Relaxed crystal structures

Ca2MgN2 (Cmc21), relaxed in r2SCAN+rVV10:
{"group": "Cmc2_1", "cell": {"a": 3.495, "b": 13.462, "c": 6.216}, "sites": [["Ca", "4a", 0, 0.0491, 0], ["Ca", "4a", 0, 0.2061, 0.34], ["Mg", "4a", 0, 0.4049, 0.1405], ["N", "4a", 0, 0.173, 0.7241], ["N", "4a", 0, 0.4491, 0.8071]]}

Ca3PN (R-3c), relaxed in r2SCAN+rVV10:
{"group": "R-3c", "cell": {"a": 6.659, "c": 16.09}, "sites": [["Ca", "18e", 0.4434, 0, 0.25], ["P", "6a", 0, 0, 0.25], ["N", "6b", 0, 0, 0]]}

Ca6PN3 (R3), relaxed in r2SCAN+rVV10:
{"group": "R3", "cell": {"a": 6.391, "c": 16.629}, "sites": [["Ca", "9b", 0.4407, 0.0231, 0.25], ["Ca", "9b", 0.6393, 0.0054, 0.7586], ["P", "3a", 0, 0, 0.2803], ["N", "3a", 0, 0, 0.813], ["N", "3a", 0, 0, 0.0203], ["N", "3a", 0, 0, 0.5097]]}

LiCaScN2 (P3m1), relaxed in r2SCAN+rVV10:
{"group": "P3m1", "cell": {"a": 3.549, "c": 5.88}, "sites": [["Ca", "1a", 0, 0, 0], ["Sc", "1b", "1/3", "2/3", 0.5726], ["Li", "1c", "2/3", "1/3", 0.302], ["N", "1b", "1/3", "2/3", 0.2234], ["N", "1c", "2/3", "1/3", 0.6831]]}

LiCaScN2 (Cmc21), relaxed in r2SCAN+rVV10:
{"group": "Cmc2_1", "cell": {"a": 3.513, "b": 13.302, "c": 5.649}, "sites": [["Li", "4a", 0, 0.0141, 0.95], ["Ca", "4a", 0, 0.1837, 0.2263], ["Sc", "4a", 0, 0.4107, 0.1827], ["N", "4a", 0, 0.1642, 0.779], ["N", "4a", 0, 0.4425, 0.8189]]}

LiCaYN2 (P3m1), relaxed in r2SCAN+rVV10:
{"group": "P3m1", "cell": {"a": 3.688, "c": 6.139}, "sites": [["Ca", "1a", 0, 0, 0], ["Y", "1b", "1/3", "2/3", 0.5746], ["Li", "1c", "2/3", "1/3", 0.2716], ["N", "1b", "1/3", "2/3", 0.2066], ["N", "1c", "2/3", "1/3", 0.6999]]}

LiCaLaN2 (P3m1), relaxed in r2SCAN+rVV10:
{"group": "P3m1", "cell": {"a": 3.769, "c": 6.4}, "sites": [["La", "1a", 0, 0, 0], ["Ca", "1b", "1/3", "2/3", 0.5887], ["Li", "1c", "2/3", "1/3", 0.3139], ["N", "1b", "1/3", "2/3", 0.2089], ["N", "1c", "2/3", "1/3", 0.7432]]}

LiCaAcN2 (P3m1), relaxed in r2SCAN+rVV10:
{"group": "P3m1", "cell": {"a": 3.913, "c": 6.316}, "sites": [["Ac", "1a", 0, 0, 0], ["Ca", "1b", "1/3", "2/3", 0.5844], ["Li", "1c", "2/3", "1/3", 0.3435], ["N", "1b", "1/3", "2/3", 0.208], ["N", "1c", "2/3", "1/3", 0.715]]}

NaCaLaN2 (P3m1), relaxed in r2SCAN+rVV10:
{"group": "P3m1", "cell": {"a": 3.887, "c": 6.442}, "sites": [["La", "1a", 0, 0, 0], ["Ca", "1b", "1/3", "2/3", 0.6009], ["Na", "1c", "2/3", "1/3", 0.3329], ["N", "1b", "1/3", "2/3", 0.1919], ["N", "1c", "2/3", "1/3", 0.7378]]}

CaLaN2H (R3m), relaxed in r2SCAN+rVV10:
{"group": "R3m", "cell": {"a": 3.757, "c": 17.344}, "sites": [["La", "3a", 0, 0, 0], ["Ca", "3a", 0, 0, 0.4937], ["N", "3a", 0, 0, 0.7391], ["N", "3a", 0, 0, 0.2393], ["H", "3a", 0, 0, 0.1798]]}

CaYN2H (R3m), relaxed in r2SCAN+rVV10:
{"group": "R3m", "cell": {"a": 3.576, "c": 16.847}, "sites": [["Y", "3a", 0, 0, 0], ["Ca", "3a", 0, 0, 0.4918], ["N", "3a", 0, 0, 0.74], ["N", "3a", 0, 0, 0.2507], ["H", "3a", 0, 0, 0.1901]]}

CaAcN2H (R3m), relaxed in r2SCAN+rVV10:
{"group": "R3m", "cell": {"a": 3.849, "c": 17.766}, "sites": [["Ac", "3a", 0, 0, 0], ["Ca", "3a", 0, 0, 0.4939], ["N", "3a", 0, 0, 0.7416], ["N", "3a", 0, 0, 0.2368], ["H", "3a", 0, 0, 0.1787]]}

CaLaN2H (Pmn21), relaxed in r2SCAN+rVV10:
{"group": "Pmn2_1", "cell": {"a": 3.783, "b": 7.248, "c": 5.165}, "sites": [["La", "2a", 0, 0.872, 0], ["Ca", "2a", 0, 0.3558, -0.0023], ["N", "2a", 0, 0.8882, 0.5065], ["N", "2a", 0, 0.3851, 0.4907], ["H", "2a", 0, 0.5026, 0.6023]]}

CaLaN2H (R3m), relaxed in PBEsol:
{"group": "R3m", "cell": {"a": 3.739, "c": 17.209}, "sites": [["La", "3a", 0, 0, 0], ["Ca", "3a", 0, 0, 0.4942], ["N", "3a", 0, 0, 0.7388], ["N", "3a", 0, 0, 0.2393], ["H", "3a", 0, 0, 0.1786]]}

CaLaN2H (P63mc), relaxed in PBEsol:
{"group": "P6_3mc", "cell": {"a": 3.727, "c": 11.603}, "sites": [["La", "2a", 0, 0, 0], ["Ca", "2b", "2/3", "1/3", 0.2415], ["N", "2b", "1/3", "2/3", 0.109], ["N", "2b", "1/3", "2/3", 0.3623], ["H", "2b", "1/3", "2/3", 0.2708]]}

BaCaMgN2 (P3m1), relaxed in PBEsol:
{"group": "P3m1", "cell": {"a": 3.922, "c": 6.647}, "sites": [["Ba", "1a", 0, 0, 0], ["Ca", "1b", "1/3", "2/3", 0.6182], ["Mg", "1c", "2/3", "1/3", 0.3589], ["N", "1b", "1/3", "2/3", 0.2516], ["N", "1c", "2/3", "1/3", 0.6893]]}

LiCaYN2 (P3m1), relaxed in r2SCAN+rVV10:
{"group": "P3m1", "cell": {"a": 3.56, "c": 6.397}, "sites": [["Y", "1a", 0, 0, 0], ["Ca", "1b", "1/3", "2/3", 0.5945], ["Li", "1c", "2/3", "1/3", 0.2875], ["N", "1b", "1/3", "2/3", 0.2041], ["N", "1c", "2/3", "1/3", 0.7732]]}

LiCaLaN2 (P3m1), relaxed in PBEsol:
{"group": "P3m1", "cell": {"a": 3.748, "c": 6.377}, "sites": [["La", "1a", 0, 0, 0], ["Ca", "1b", "1/3", "2/3", 0.5887], ["Li", "1c", "2/3", "1/3", 0.3119], ["N", "1b", "1/3", "2/3", 0.2068], ["N", "1c", "2/3", "1/3", 0.7445]]}
